Relaxed surfaces of LaCuTeSe (P21/c)

Miller indices refer to the conventional cell with roughly a = 6.7 Å, b = 7.9 Å, c = 7.6 Å, beta = 94.5°. A slab's termination, or an adsorbate's site, needn't be the most stable one. Unless it was free, the lattice is the bulk crystal's, which may come from another functional.

A (11-1) slab (12 Cu, 12 La, 12 Se and 12 Te atoms), relaxed in r2SCAN+rVV10:
48
Lattice="9.6335 0 0 -4.132 9.4572 0 0 0 28.234" pbc="T T F"
Te -1.588 4.598 7.739
Se 2.433 3.547 8.26
Te 5.541 1.413 8.731
Se 5.872 7.838 8.938
La 5.027 4.768 9.013
Cu -1.653 6.692 9.054
La 2.373 0.808 9.37
Cu 7.441 2.912 9.584
La 0.568 4.626 10.222
La 3.434 8.914 10.272
Se -0.291 1.765 10.424
Te -0.163 7.797 10.792
Se 3.149 6.015 11.072
Cu 5.314 2.174 11.234
Cu -2.792 7.166 11.209
Te 6.736 4.489 11.729
Te 2.806 2.119 12.199
Cu 4.26 4.313 12.447
Se 6.489 0.632 12.733
Cu -1.549 8.957 12.701
Te 5.544 8.276 13.175
La -0.512 2.013 13.428
Se 0.39 4.832 13.455
La 2.176 7.163 13.713
La -2.176 6.025 14.521
La 4.644 1.717 14.806
Se -0.39 8.356 14.779
Te 4.09 4.911 15.059
Se 7.276 3.098 15.501
Cu 1.549 4.231 15.532
Cu 5.374 8.874 15.787
Te 1.326 1.612 16.035
Te 2.898 8.699 16.505
Cu 8.452 1.557 17
Cu 2.792 6.021 17.025
Se 6.485 7.173 17.162
Te 0.163 5.39 17.442
Se 4.423 1.966 17.81
La 6.199 4.274 17.962
La -0.568 8.562 18.012
Cu 6.325 0.818 18.65
La 1.759 2.922 18.864
Cu 1.653 6.495 19.18
La 4.607 8.42 19.221
Se 3.761 5.349 19.296
Te 8.224 2.317 19.503
Se 1.699 0.183 19.974
Te 1.588 8.59 20.495

A (011) slab (8 Cu, 8 La, 8 Se and 8 Te atoms), relaxed in r2SCAN+rVV10:
32
Lattice="6.6448 0 0 -0.6544 10.9215 0 0 0 25.3506" pbc="T T F"
Te 3.758 7.973 7.986
Se 0.225 9.94 8.314
Se 6.073 4.418 8.394
La 1.149 1.879 8.78
La 0.877 6.988 8.966
Cu 2.435 9.885 9.178
Te 4.241 1.27 9.273
Cu 4.27 5.889 9.303
Te 2.394 4.626 10.623
La 5.113 9.655 10.779
La 5.461 3.76 11.33
Se 5.679 6.754 11.394
Cu 3.029 0.66 11.531
Se 0.661 1.269 11.515
Te 2.062 8.885 11.735
Cu 3.331 6.603 12.101
Cu 2.66 4.318 13.25
Te 3.929 2.036 13.616
Se 5.33 9.653 13.836
Cu 2.962 10.261 13.819
Se 0.312 4.167 13.956
La 0.529 7.161 14.02
La 0.877 1.267 14.572
Te 3.596 6.295 14.727
Cu 1.721 5.032 16.048
Te 1.749 9.652 16.078
Cu 3.556 1.037 16.172
La 5.114 3.933 16.385
La 4.841 9.042 16.571
Se 5.766 0.981 17.037
Se -0.083 6.504 16.957
Te 2.232 2.949 17.364

A (110) slab (12 Cu, 12 La, 12 Se and 12 Te atoms), relaxed in r2SCAN+rVV10:
48
Lattice="7.5728 0 0 0.5742 10.3045 0 0 0 31.0024" pbc="T T F"
Te 6.335 7.517 7.817
La 6.523 0.263 8.796
Te 2.552 9.271 9.121
Se 4.355 2.3 9.287
Cu 0.714 7.553 9.409
La 6.188 4.731 9.566
Se 0.564 2.528 9.686
Cu 4.819 8.177 9.805
Cu 3.678 0.325 10.675
Se 0.685 5.982 11.163
Se 4.386 6.283 11.269
La 2.689 3.7 11.402
Te 6.565 9.591 11.629
Cu 7.531 1.489 11.835
La 2.319 8.218 12.246
Te 5.828 3.269 12.922
Te 2.32 0.982 12.976
La 6.413 6.38 13.6
Cu 0.61 2.784 14.042
Te 2.048 4.987 14.356
La 5.522 0.473 14.579
Se 4.305 8.236 14.563
Se 0.524 8.529 14.804
Cu 4.385 3.978 15.025
Cu 3.762 6.326 15.978
Se 7.623 1.776 16.199
Se 3.842 2.068 16.44
La 2.625 9.832 16.423
Te 6.099 5.318 16.646
Cu 7.537 7.521 16.961
La 1.734 3.925 17.403
Te 5.827 9.323 18.026
Te 2.319 7.036 18.081
La 5.828 2.086 18.756
Cu 0.616 8.815 19.167
Te 1.582 0.714 19.373
La 5.458 6.604 19.601
Se 3.761 4.022 19.733
Se 7.462 4.323 19.839
Cu 4.469 9.979 20.327
Cu 3.328 2.128 21.198
Se 7.583 7.777 21.317
La 1.959 5.574 21.436
Cu 7.433 2.752 21.593
Se 3.792 8.005 21.716
Te 5.595 1.034 21.882
La 1.624 10.042 22.207
Te 1.812 2.787 23.185

A (111) slab (12 Cu, 12 La, 12 Se and 12 Te atoms), relaxed in r2SCAN+rVV10:
48
Lattice="10.3205 0 0 -4.6995 9.3868 0 0 0 27.8793" pbc="T T F"
Te 4.748 8.274 7.861
Se 1.365 6.853 8.322
Te 3.147 0.06 8.555
Se 8.228 2.732 8.782
Cu -3.435 7.72 9.083
La 6.411 0.232 9.338
La -0.58 5.279 9.756
La 0.216 1.147 9.851
La 3.639 6.229 10.094
Se 1.951 3.662 10.331
Cu 3.231 1.538 10.622
Cu 7.228 3.479 10.793
Cu -1.762 8.237 10.906
Te 6.805 6.064 11.014
Se 3.811 8.996 11.388
Te 5.359 2.099 11.874
Te 0.465 7.328 11.958
Se 1.832 0.442 12.453
Te -1.121 3.27 12.694
Cu 7.492 1.091 12.967
Se 3.789 5.686 13.145
La 2.036 3.325 13.416
Cu -0.521 5.643 13.69
La 5.294 8.171 13.821
La 6.369 4.24 14.058
Cu 1.864 6.769 14.189
La -0.693 9.087 14.463
Se -2.447 6.726 14.734
Cu 8.871 1.934 14.912
Te 2.464 9.142 15.186
Se 4.211 2.583 15.426
Te 0.878 5.084 15.921
Te 0.683 0.926 16.006
Se 7.853 3.416 16.492
Te 4.858 6.348 16.865
Cu 3.104 4.175 16.973
Cu 4.435 8.933 17.086
Cu 2.811 1.487 17.257
Se -0.608 8.75 17.548
La -2.296 6.183 17.785
La 5.827 1.878 18.029
La 1.923 7.133 18.123
La -0.369 2.793 18.541
Cu 4.777 4.692 18.796
Se 8.135 0.293 19.097
Te 2.895 2.965 19.325
Se -0.022 5.559 19.557
Te 6.915 4.138 20.019
